Relaxed surfaces of CuAlSn2P4 (I-4)

Miller indices refer to the conventional cell with roughly a = 5.6 Å, c = 11.1 Å. A slab's termination, or an adsorbate's site, needn't be the most stable one. Unless it was free, the lattice is the bulk crystal's, which may come from another functional.

A (100) slab (4 Al, 4 Cu, 16 P and 8 Sn atoms), relaxed in r2SCAN+rVV10:
32
Lattice="5.5821 0 0 0 11.2085 0 0 0 25.5234" pbc="T T F"
P 3.426 9.311 7.519
P 2.058 7.697 7.607
Sn 0.154 2.449 8.219
Al 5.551 8.529 8.58
Sn 2.362 0.252 8.662
Cu 2.543 5.88 8.854
P 1.598 4.069 9.774
P 4.244 6.936 9.828
P 4.264 1.258 10.062
P 1.054 9.896 10.186
Al 2.88 2.724 11.292
Sn 0.131 5.488 11.3
Sn 2.759 8.419 11.344
Cu 5.464 0.01 11.534
P 1.356 1.349 12.608
P 4.097 4.196 12.715
P 4.276 9.8 12.808
P 1.435 6.953 12.915
Cu 2.91 5.614 13.99
Sn 0.032 2.815 14.179
Al 5.494 8.328 14.231
Sn 2.66 11.093 14.224
P 1.737 4.292 15.338
P 4.109 6.862 15.462
P 4.129 1.331 15.695
P 1.194 9.673 15.75
Cu 0.248 0.276 16.669
Al 2.822 2.925 16.943
Sn 0.429 5.856 16.861
Sn 2.638 8.053 17.305
P 0.733 2.093 17.917
P 4.947 3.707 18.005

A (100) slab with CO added as an adsorbate (8 Al, 1 C, 8 Cu, 1 O, 32 P and 16 Sn atoms), relaxed in r2SCAN+rVV10 with the first 34 atoms held:
66
Lattice="11.1643 0 0 0 11.2085 0 0 0 25.5234" pbc="T T F"
P 3.426 9.311 6.269
P 9.009 9.311 6.269
P 2.058 7.697 6.357
P 7.64 7.697 6.357
Sn 0.154 2.449 6.969
Sn 5.736 2.449 6.969
Al 5.551 8.529 7.33
Al 11.133 8.529 7.33
Sn 2.362 0.252 7.412
Sn 7.944 0.252 7.412
Cu 2.543 5.88 7.604
Cu 8.125 5.88 7.604
P 1.598 4.069 8.524
P 7.18 4.069 8.524
P 4.244 6.936 8.578
P 9.826 6.936 8.578
P 4.264 1.258 8.812
P 9.846 1.258 8.812
P 1.054 9.896 8.936
P 6.636 9.896 8.936
Al 2.88 2.724 10.042
Al 8.462 2.724 10.042
Sn 0.131 5.488 10.05
Sn 5.713 5.488 10.05
Sn 2.759 8.419 10.094
Sn 8.341 8.419 10.094
Cu 5.464 0.01 10.284
Cu 11.046 0.01 10.284
P 1.356 1.349 11.358
P 6.938 1.349 11.358
P 4.097 4.196 11.465
P 9.679 4.196 11.465
P 4.276 9.8 11.558
P 9.858 9.8 11.558
P 1.437 6.92 11.722
P 7.002 6.96 11.677
Cu 8.545 5.682 12.72
Cu 2.944 5.595 12.819
Sn 11.132 2.749 12.854
Sn 5.697 2.881 12.895
Al 5.461 8.328 13.006
Al 11.115 8.394 13
Sn 2.7 11.14 12.984
Sn 8.235 11.098 12.974
P 7.347 4.382 14.082
P 9.692 6.958 14.208
P 1.595 4.118 14.251
P 4.109 6.865 14.301
P 9.724 1.323 14.436
P 4.263 1.389 14.407
P 6.75 9.707 14.509
P 1.202 9.81 14.496
Cu 5.999 0.418 15.423
Al 8.63 3.077 15.607
Cu 0.224 0.404 15.673
Sn 6.092 5.935 15.671
Sn 0.387 5.962 15.656
Al 3.321 3.079 15.776
P 1.01 2.677 16.034
Sn 8.241 8.14 16.082
Sn 2.612 8.155 16.063
P 6.583 2.236 16.594
P 5.197 3.826 17.039
P 10.563 3.887 16.954
C 11.122 11.1 17.423
O 11.017 10.756 18.5

A (100) slab (8 Al, 8 Cu, 32 P and 16 Sn atoms), relaxed in r2SCAN+rVV10 with the first 34 atoms held:
64
Lattice="11.1643 0 0 0 11.2085 0 0 0 25.5234" pbc="T T F"
P 3.426 9.311 6.269
P 9.009 9.311 6.269
P 2.058 7.697 6.357
P 7.64 7.697 6.357
Sn 0.154 2.449 6.969
Sn 5.736 2.449 6.969
Al 5.551 8.529 7.33
Al 11.133 8.529 7.33
Sn 2.362 0.252 7.412
Sn 7.944 0.252 7.412
Cu 2.543 5.88 7.604
Cu 8.125 5.88 7.604
P 1.598 4.069 8.524
P 7.18 4.069 8.524
P 4.244 6.936 8.578
P 9.826 6.936 8.578
P 4.264 1.258 8.812
P 9.846 1.258 8.812
P 1.054 9.896 8.936
P 6.636 9.896 8.936
Al 2.88 2.724 10.042
Al 8.462 2.724 10.042
Sn 0.131 5.488 10.05
Sn 5.713 5.488 10.05
Sn 2.759 8.419 10.094
Sn 8.341 8.419 10.094
Cu 5.464 0.01 10.284
Cu 11.046 0.01 10.284
P 1.356 1.349 11.358
P 6.938 1.349 11.358
P 4.097 4.196 11.465
P 9.679 4.196 11.465
P 4.276 9.8 11.558
P 9.858 9.8 11.558
P 1.436 6.918 11.725
P 7.007 6.96 11.676
Cu 8.55 5.682 12.724
Cu 2.939 5.589 12.824
Sn 11.124 2.75 12.853
Sn 5.702 2.886 12.896
Al 5.46 8.322 13.003
Al 11.11 8.389 13.002
Sn 2.706 11.143 12.99
Sn 8.224 11.086 12.969
P 7.344 4.391 14.083
P 9.696 6.956 14.216
P 1.598 4.117 14.252
P 4.112 6.857 14.3
P 9.684 1.331 14.432
P 4.276 1.39 14.412
P 6.745 9.699 14.51
P 1.227 9.775 14.512
Cu 0.473 0.587 15.214
Cu 6.001 0.409 15.43
Al 8.604 3.081 15.617
Sn 6.089 5.93 15.675
Sn 0.39 5.958 15.663
Al 3.332 3.077 15.781
P 1.018 2.686 16.037
Sn 2.643 8.128 16.094
Sn 8.233 8.132 16.09
P 6.569 2.222 16.618
P 10.548 3.874 16.948
P 5.194 3.826 17.057

A (100) slab (8 Al, 8 Cu, 32 P and 16 Sn atoms), relaxed in HSE06+D4 with the first 34 atoms held:
64
Lattice="11.1643 0 0 0 11.2085 0 0 0 25.5234" pbc="T T F"
P 3.426 9.311 6.269
P 9.009 9.311 6.269
P 2.058 7.697 6.357
P 7.64 7.697 6.357
Sn 0.154 2.449 6.969
Sn 5.736 2.449 6.969
Al 5.551 8.529 7.33
Al 11.133 8.529 7.33
Sn 2.362 0.252 7.412
Sn 7.944 0.252 7.412
Cu 2.543 5.88 7.604
Cu 8.125 5.88 7.604
P 1.598 4.069 8.524
P 7.18 4.069 8.524
P 4.244 6.936 8.578
P 9.826 6.936 8.578
P 4.264 1.258 8.812
P 9.846 1.258 8.812
P 1.054 9.896 8.936
P 6.636 9.896 8.936
Al 2.88 2.724 10.042
Al 8.462 2.724 10.042
Sn 0.131 5.488 10.05
Sn 5.713 5.488 10.05
Sn 2.759 8.419 10.094
Sn 8.341 8.419 10.094
Cu 5.464 0.01 10.284
Cu 11.046 0.01 10.284
P 1.356 1.349 11.358
P 6.938 1.349 11.358
P 4.097 4.196 11.465
P 9.679 4.196 11.465
P 4.276 9.8 11.558
P 9.858 9.8 11.558
P 1.416 6.969 11.629
P 6.998 6.969 11.629
Cu 2.909 5.641 12.708
Cu 8.491 5.641 12.708
Sn 0.028 2.815 12.891
Sn 5.61 2.815 12.891
Al 5.493 8.331 12.948
Al 11.075 8.331 12.948
Sn 2.663 11.095 12.932
Sn 8.245 11.095 12.932
P 1.709 4.292 14.036
P 7.292 4.292 14.036
P 4.123 6.878 14.186
P 9.705 6.878 14.186
P 4.11 1.354 14.39
P 9.692 1.354 14.39
P 1.224 9.663 14.439
P 6.806 9.663 14.439
Cu 0.187 0.217 15.382
Cu 5.769 0.217 15.382
Sn 0.455 5.893 15.532
Sn 6.037 5.893 15.532
Al 2.776 2.929 15.622
Al 8.358 2.929 15.622
Sn 2.68 8.09 16.008
Sn 8.262 8.09 16.008
P 0.66 2.107 16.607
P 6.242 2.107 16.607
P 4.934 3.726 16.591
P 10.516 3.726 16.591

A (100) slab with CO added as an adsorbate (8 Al, 1 C, 8 Cu, 1 O, 32 P and 16 Sn atoms), relaxed in HSE06+D4 with the first 34 atoms held:
66
Lattice="11.1643 0 0 0 11.2085 0 0 0 25.5234" pbc="T T F"
P 3.426 9.311 6.269
P 9.009 9.311 6.269
P 2.058 7.697 6.357
P 7.64 7.697 6.357
Sn 0.154 2.449 6.969
Sn 5.736 2.449 6.969
Al 5.551 8.529 7.33
Al 11.133 8.529 7.33
Sn 2.362 0.252 7.412
Sn 7.944 0.252 7.412
Cu 2.543 5.88 7.604
Cu 8.125 5.88 7.604
P 1.598 4.069 8.524
P 7.18 4.069 8.524
P 4.244 6.936 8.578
P 9.826 6.936 8.578
P 4.264 1.258 8.812
P 9.846 1.258 8.812
P 1.054 9.896 8.936
P 6.636 9.896 8.936
Al 2.88 2.724 10.042
Al 8.462 2.724 10.042
Sn 0.131 5.488 10.05
Sn 5.713 5.488 10.05
Sn 2.759 8.419 10.094
Sn 8.341 8.419 10.094
Cu 5.464 0.01 10.284
Cu 11.046 0.01 10.284
P 1.356 1.349 11.358
P 6.938 1.349 11.358
P 4.097 4.196 11.465
P 9.679 4.196 11.465
P 4.276 9.8 11.558
P 9.858 9.8 11.558
P 1.428 6.929 11.688
P 7.007 6.93 11.69
Sn 0.012 2.788 12.804
Sn 5.579 2.781 12.807
Cu 2.972 5.626 12.807
Cu 8.547 5.621 12.805
Sn 2.687 11.148 12.95
Al 5.525 8.393 12.984
Al 11.107 8.39 12.978
Sn 8.282 11.152 12.958
P 7.178 4.144 14.197
P 1.594 4.156 14.197
P 9.732 6.95 14.22
P 4.152 6.955 14.231
P 4.184 1.398 14.387
P 9.814 1.391 14.383
P 1.216 9.804 14.439
P 6.825 9.779 14.461
Cu 6.129 0.616 15.209
Cu 0.304 0.433 15.624
Sn 0.505 6.054 15.579
Sn 6.097 6.05 15.582
Al 3.477 3.229 15.66
Al 9.076 3.218 15.654
P 1.207 2.773 15.974
P 6.808 2.766 15.985
Sn 2.669 8.218 16.001
Sn 8.285 8.2 16.021
P 5.266 4.01 16.999
P 10.847 4.024 17.003
C 0.006 11.191 17.417
O 11.039 10.88 18.492
